Relaxed structures: Pnma NiGe(001) on Pm-3m FeNi3(100)

2 cells of NiGe(001) on 3 of FeNi3(100), with [010] along [010]; the film is strained by +2.3% and −1.1% in the plane and −0.6% along its normal. The learned potential PET-MAD placed the film on the substrate, for up to three pairs of terminations. DFT then relaxed up to 6 Å on each side of the interface, with the rest of the substrate held and the rest of the film rigid, and the same atoms of each slab alone.

The interface (12 Fe, 16 Ge and 52 Ni atoms), relaxed in r2SCAN+rVV10:
80
Lattice="3.5046 0 0 0 10.5138 0 0 0 38.4" pbc="T T F"
Ni 1.752 0 7.172
Ni 0 1.752 7.172
Ni 1.752 3.505 7.172
Ni 0 5.257 7.172
Ni 1.752 7.009 7.172
Ni 0 8.761 7.172
Fe 0 0 8.925
Ni 1.752 1.752 8.925
Fe 0 3.505 8.925
Ni 1.752 5.257 8.925
Fe 0 7.009 8.925
Ni 1.752 8.761 8.925
Ni 1.752 0 10.677
Ni 0 1.752 10.677
Ni 1.752 3.505 10.677
Ni 0 5.257 10.677
Ni 1.752 7.009 10.677
Ni 0 8.761 10.677
Fe 0 0 12.429
Ni 1.752 1.752 12.429
Fe 0 3.505 12.429
Ni 1.752 5.257 12.429
Fe 0 7.009 12.429
Ni 1.752 8.761 12.429
Ni 1.752 0 14.181
Ni 0 1.752 14.181
Ni 1.752 3.505 14.181
Ni 0 5.257 14.181
Ni 1.752 7.009 14.181
Ni 0 8.761 14.181
Ni 1.752 1.739 15.944
Fe 0 3.489 15.921
Ni 1.752 5.255 15.91
Fe 0 7.03 15.908
Ni 1.752 8.779 15.935
Fe 0 0 15.956
Ni 3.504 5.279 17.626
Ni 1.752 7.016 17.635
Ni 3.504 1.748 17.724
Ni 1.752 3.506 17.657
Ni 3.504 8.753 17.703
Ni 1.752 10.509 17.727
Fe 3.504 3.583 19.327
Ni 1.752 5.337 19.372
Fe 3.504 6.952 19.423
Ni 1.752 8.663 19.418
Fe 3.504 0.019 19.487
Ni 1.752 1.789 19.501
Ge 1.751 3.776 21.092
Ge 1.751 10.208 21.168
Ni 3.503 8.43 21.352
Ni 3.503 2.332 21.485
Ge 1.751 6.857 21.474
Ni 3.503 5.205 21.828
Ni 3.503 0.14 22.575
Ge 1.75 1.737 23.01
Ge 3.501 3.893 23.821
Ge 3.501 8.724 23.77
Ni 1.749 5.452 24.378
Ni 1.749 0.005 24.531
Ni 1.749 2.79 25.103
Ni 1.749 7.991 25.154
Ge 3.501 6.451 25.645
Ge 3.501 1.143 25.686
Ge 1.748 4.405 26.727
Ge 1.748 9.662 26.727
Ni 3.502 2.831 27.343
Ni 3.502 8.088 27.343
Ni 3.501 0.177 27.973
Ni 3.501 5.434 27.973
Ge 1.75 1.737 28.507
Ge 1.75 6.994 28.507
Ge 3.503 3.81 29.672
Ge 3.503 9.067 29.672
Ni 1.75 0.094 30.166
Ni 1.75 5.351 30.166
Ni 1.75 2.653 30.713
Ni 1.75 7.91 30.713
Ge 0 1.182 31.236
Ge 0 6.439 31.236

The strained slab of Pnma NiGe(001) alone (16 Ge and 16 Ni atoms), relaxed in r2SCAN+rVV10:
32
Lattice="3.5046 0 0 0 10.5138 0 0 0 24" pbc="T T F"
Ge 1.75 4.451 6.888
Ge 1.75 9.708 6.888
Ni 3.502 2.95 7.515
Ni 3.502 8.207 7.516
Ni 3.502 0.221 8.057
Ni 3.502 5.477 8.057
Ge 1.75 1.782 8.509
Ge 1.75 7.039 8.509
Ge 3.502 3.85 9.689
Ge 3.502 9.107 9.689
Ni 1.75 0.174 10.25
Ni 1.75 5.431 10.25
Ni 1.75 2.776 10.875
Ni 1.75 8.033 10.875
Ge 3.502 1.195 11.479
Ge 3.502 6.452 11.479
Ge 1.749 4.42 12.516
Ge 1.749 9.677 12.516
Ni 3.502 2.846 13.132
Ni 3.502 8.103 13.132
Ni 3.502 0.192 13.762
Ni 3.502 5.449 13.762
Ge 1.751 1.752 14.297
Ge 1.751 7.009 14.297
Ge 3.503 3.824 15.461
Ge 3.503 9.081 15.461
Ni 1.751 0.108 15.955
Ni 1.751 5.365 15.955
Ni 1.75 2.667 16.503
Ni 1.75 7.925 16.503
Ge 0 1.196 17.026
Ge 0 6.453 17.026

The interface (12 Fe, 16 Ge and 52 Ni atoms), relaxed in r2SCAN+rVV10:
80
Lattice="3.5046 0 0 0 10.5138 0 0 0 38.4" pbc="T T F"
Fe 0 0 7.153
Ni 1.752 1.752 7.153
Fe 0 3.505 7.153
Ni 1.752 5.257 7.153
Fe 0 7.009 7.153
Ni 1.752 8.761 7.153
Ni 1.752 0 8.905
Ni 0 1.752 8.905
Ni 1.752 3.505 8.905
Ni 0 5.257 8.905
Ni 1.752 7.009 8.905
Ni 0 8.761 8.905
Fe 0 0 10.658
Ni 1.752 1.752 10.658
Fe 0 3.505 10.658
Ni 1.752 5.257 10.658
Fe 0 7.009 10.658
Ni 1.752 8.761 10.658
Ni 1.752 0 12.41
Ni 0 1.752 12.41
Ni 1.752 3.505 12.41
Ni 0 5.257 12.41
Ni 1.752 7.009 12.41
Ni 0 8.761 12.41
Fe 0 0 14.162
Ni 1.752 1.752 14.162
Fe 0 3.505 14.162
Ni 1.752 5.257 14.162
Fe 0 7.009 14.162
Ni 1.752 8.761 14.162
Ni 0 1.736 15.912
Ni 1.752 3.498 15.899
Ni 0 5.266 15.896
Ni 1.752 7.022 15.909
Ni 0 8.764 15.932
Ni 1.752 10.503 15.923
Ni 1.752 1.738 17.637
Fe 3.504 3.511 17.645
Ni 1.752 5.267 17.609
Fe 3.504 7.003 17.699
Ni 1.752 8.759 17.695
Fe 3.504 10.503 17.735
Ni 1.752 3.564 19.334
Ni 3.504 1.796 19.351
Ni 3.504 5.212 19.399
Ni 1.752 6.924 19.389
Ni 1.752 0 19.498
Ni 3.504 8.745 19.482
Ge 1.751 1.981 20.956
Ge 1.751 8.542 21.051
Ge 1.751 5.142 21.197
Ni 3.503 6.715 21.341
Ni 3.503 0.641 21.591
Ni 3.503 3.464 21.672
Ni 3.503 8.886 22.54
Ge 1.751 10.478 23.023
Ge 3.503 2.132 23.721
Ge 3.502 6.929 23.725
Ni 1.75 3.645 24.427
Ni 1.75 8.734 24.518
Ni 1.75 1.029 25.099
Ni 1.75 6.219 25.146
Ge 3.502 4.682 25.641
Ge 3.503 9.895 25.674
Ge 1.749 2.634 26.72
Ge 1.749 7.891 26.72
Ni 3.503 1.06 27.336
Ni 3.503 6.317 27.336
Ni 3.502 3.663 27.966
Ni 3.502 8.92 27.966
Ge 1.751 5.223 28.501
Ge 1.751 10.48 28.501
Ge 3.504 2.039 29.665
Ge 3.504 7.296 29.665
Ni 1.751 3.58 30.159
Ni 1.751 8.836 30.159
Ni 1.751 0.882 30.707
Ni 1.751 6.139 30.707
Ge 0.001 4.668 31.23
Ge 0.001 9.925 31.23
